Relaxed crystal structures

Mg2Ge2SbP3 (C2), relaxed in r2SCAN:
{"group": "C2", "cell": {"a": 12.34, "b": 5.878, "c": 5.984, "beta": 117.52}, "sites": [["Mg", "4c", 0.1384, 0, 0.866], ["Ge", "4c", 0.1296, 0.5386, 0.3942], ["Sb", "2a", 0, 0.2895, 0], ["P", "2b", 0, 0.7522, 0.5], ["P", "4c", 0.2503, 0.2791, 0.7149]]}

Mg2Si2SbP3 (C2), relaxed in r2SCAN:
{"group": "C2", "cell": {"a": 11.923, "b": 5.837, "c": 5.95, "beta": 118.05}, "sites": [["Mg", "4c", 0.1385, 0, 0.8669], ["Si", "4c", 0.1311, 0.5399, 0.3965], ["Sb", "2a", 0, 0.3027, 0], ["P", "2b", 0, 0.7404, 0.5], ["P", "4c", 0.2503, 0.281, 0.7035]]}

Mg2Ge2AsP3 (C2), relaxed in r2SCAN:
{"group": "C2", "cell": {"a": 12.171, "b": 5.794, "c": 5.833, "beta": 118.16}, "sites": [["Mg", "4c", 0.1291, 0, 0.8717], ["Ge", "4c", 0.1265, 0.5116, 0.3813], ["As", "2a", 0, 0.2808, 0], ["P", "2b", 0, 0.7291, 0.5], ["P", "4c", 0.2503, 0.2591, 0.7182]]}

Ca2Si2AsP3 (C2), relaxed in r2SCAN:
{"group": "C2", "cell": {"a": 10.335, "b": 6.634, "c": 6.659, "beta": 128.7}, "sites": [["Ca", "4c", 0.132, 0, 0.8769], ["Si", "4c", 0.1287, 0.5119, 0.3834], ["As", "2a", 0, 0.3315, 0], ["P", "2b", 0, 0.6833, 0.5], ["P", "4c", 0.2518, 0.2621, 0.6735]]}
